Relaxed structures: F-43m AlAs(110) on Fm-3m GeTe(100)

3 cells of AlAs(110) on 4 of GeTe(100), with [001] along [001]; the film is strained by +4.9% and −1.1% in the plane and −1.5% along its normal. The learned potential PET-MAD placed the film on the substrate, for up to three pairs of terminations. DFT then relaxed up to 6 Å on each side of the interface, with the rest of the substrate held and the rest of the film rigid, and the same atoms of each slab alone.

The interface (27 Al, 27 As, 32 Ge and 32 Te atoms), relaxed in r2SCAN+rVV10:
118
Lattice="4.2036 4.2036 0 -8.4071 8.4071 0 0 0 53.76" pbc="T T F"
Te 0.001 4.084 7.111
Te -4.203 8.287 7.111
Te 0.001 8.287 7.111
Te -4.203 12.491 7.111
Ge -2.101 2.268 7.283
Ge 2.103 2.268 7.283
Ge -6.304 6.472 7.283
Ge -2.101 6.472 7.283
Ge -0.004 0.091 9.945
Ge -4.208 4.295 9.945
Ge -0.004 4.295 9.945
Ge -4.208 8.499 9.945
Te -2.101 6.205 10.065
Te 2.103 6.205 10.065
Te -6.305 10.408 10.065
Te -2.101 10.408 10.065
Te 0 0 13.087
Ge -2.102 2.102 13.087
Ge 2.102 2.102 13.087
Te -4.204 4.204 13.087
Te 0 4.204 13.087
Ge -6.305 6.305 13.087
Ge -2.102 6.305 13.087
Te -4.204 8.407 13.087
Ge 0 0 16.06
Te -2.102 2.102 16.06
Te 2.102 2.102 16.06
Ge -4.204 4.204 16.06
Ge 0 4.204 16.06
Te -6.305 6.305 16.06
Te -2.102 6.305 16.06
Ge -4.204 8.407 16.06
Te 0 0 19.032
Ge -2.102 2.102 19.032
Ge 2.102 2.102 19.032
Te -4.204 4.204 19.032
Te 0 4.204 19.032
Ge -6.305 6.305 19.032
Ge -2.102 6.305 19.032
Te -4.204 8.407 19.032
Ge 0 0 22.004
Te -2.102 2.102 22.004
Te 2.102 2.102 22.004
Ge -4.204 4.204 22.004
Ge 0 4.204 22.004
Te -6.305 6.305 22.004
Te -2.102 6.305 22.004
Ge -4.204 8.407 22.004
Ge -2.258 6.438 24.845
Ge -2.323 10.546 24.822
Ge 1.93 6.219 24.869
Te -8.377 8.41 24.852
Te -4.175 8.412 24.94
Ge 1.939 2.148 24.981
Te 0.029 4.196 24.975
Te -4.175 4.189 25.083
Te -6.267 10.477 27.738
Ge -0.065 8.344 27.841
Te -1.975 6.277 28.199
Ge 4.018 4.072 28.287
Te -2.001 2.101 28.385
Ge 0.135 3.885 28.42
Te -6.149 6.239 28.365
Ge -4.429 8.499 28.395
As -1.474 6.87 30.732
Al -4.933 11.832 30.683
Al 0.939 6.213 30.796
Al -2.129 9.28 30.795
As -4.537 9.381 30.833
As 1.02 3.808 30.856
Al -2.702 5.641 32.61
As -2.365 3.209 32.711
As -5.135 5.984 32.706
Al -5.61 8.384 32.744
As -8.047 8.706 32.671
Al 0.032 2.733 32.762
As -1.685 6.661 34.624
Al -2.036 9.103 34.648
As 1.117 3.856 34.673
Al 0.755 6.307 34.651
As -4.489 9.458 34.666
Al -4.851 11.897 34.662
Al 0.061 2.8 36.625
As -2.389 3.152 36.625
Al -2.741 5.602 36.625
As -5.191 5.954 36.625
Al -5.544 8.405 36.625
As -7.993 8.756 36.625
As 1.114 3.852 38.599
Al 0.762 6.303 38.6
As -1.688 6.655 38.599
Al -2.041 9.105 38.6
As -4.49 9.457 38.599
Al -4.843 11.908 38.6
Al 0.061 2.8 40.574
As -2.389 3.152 40.574
Al -2.741 5.602 40.574
As -5.191 5.954 40.574
Al -5.544 8.405 40.574
As -7.993 8.756 40.574
Al 0.754 6.293 42.53
Al -2.049 9.095 42.53
Al -4.851 11.897 42.53
As 1.098 3.834 42.559
As -1.705 6.637 42.559
As -4.507 9.439 42.559
As -2.381 3.156 44.508
As -5.183 5.959 44.508
As -7.985 8.761 44.508
Al 0.072 2.805 44.601
Al -2.731 5.607 44.601
Al -5.533 8.409 44.601
Al 0.453 5.999 45.987
Al -2.35 8.801 45.987
Al -5.152 11.604 45.987
As 1.013 3.754 46.661
As -1.789 6.557 46.661
As -4.591 9.359 46.661

The strained slab of F-43m AlAs(110) alone (27 Al and 27 As atoms), relaxed in r2SCAN+rVV10:
54
Lattice="4.2036 4.2036 0 -8.4071 8.4071 0 0 0 30.24" pbc="T T F"
As 1.03 3.764 7.058
As -1.772 6.566 7.058
As -4.573 9.369 7.058
Al 0.47 6.009 7.732
Al -2.331 8.811 7.732
Al -5.135 11.614 7.732
Al 0.089 2.813 9.119
Al -2.713 5.616 9.119
Al -5.516 8.419 9.119
As -2.362 3.166 9.211
As -5.165 5.97 9.211
As -7.968 8.77 9.211
As 1.114 3.844 11.162
Al 0.772 6.302 11.19
As -1.688 6.646 11.162
Al -2.031 9.105 11.19
As -4.489 9.448 11.162
Al -4.834 11.907 11.19
Al 0.077 2.808 13.146
As -2.372 3.16 13.146
Al -2.725 5.61 13.146
As -5.175 5.962 13.146
Al -5.527 8.413 13.146
As -7.977 8.765 13.146
As 1.131 3.861 15.121
Al 0.778 6.311 15.121
As -1.672 6.663 15.121
Al -2.024 9.113 15.121
As -4.474 9.465 15.121
Al -4.827 11.916 15.121
Al 0.077 2.808 17.096
As -2.372 3.16 17.095
Al -2.725 5.61 17.096
As -5.175 5.962 17.095
Al -5.527 8.413 17.096
As -7.977 8.765 17.095
As 1.114 3.843 19.08
Al 0.77 6.301 19.051
As -1.688 6.645 19.08
Al -2.032 9.103 19.051
As -4.491 9.447 19.08
Al -4.835 11.906 19.051
As -2.364 3.165 21.029
As -5.167 5.967 21.029
As -7.969 8.769 21.029
Al 0.088 2.813 21.122
Al -2.714 5.615 21.122
Al -5.517 8.418 21.122
Al 0.469 6.007 22.508
Al -2.333 8.81 22.508
Al -5.136 11.612 22.508
As 1.03 3.763 23.182
As -1.773 6.565 23.182
As -4.575 9.367 23.182
